Relaxed surfaces of CuPd2Hg2 (I4/mmm)

Miller indices refer to the conventional cell with roughly a = 3.0 Å, c = 19.0 Å. A slab's termination, or an adsorbate's site, needn't be the most stable one. Unless it was free, the lattice is the bulk crystal's, which may come from another functional.

A (001) slab (2 Cu, 4 Hg and 4 Pd atoms), relaxed in r2SCAN with the first 4 atoms held:
10
Lattice="3.0098 0 0 0 3.0098 0 0 0 30.4472" pbc="T T F"
Pd 1.505 1.505 12.018
Hg 0 0 13.918
Hg 1.505 1.505 16.529
Pd 0 0 18.429
Hg 0 0 7.151
Pd 1.505 1.505 9.042
Cu 0 0 10.54
Cu 1.505 1.505 19.907
Pd 0 0 21.405
Hg 1.505 1.505 23.296
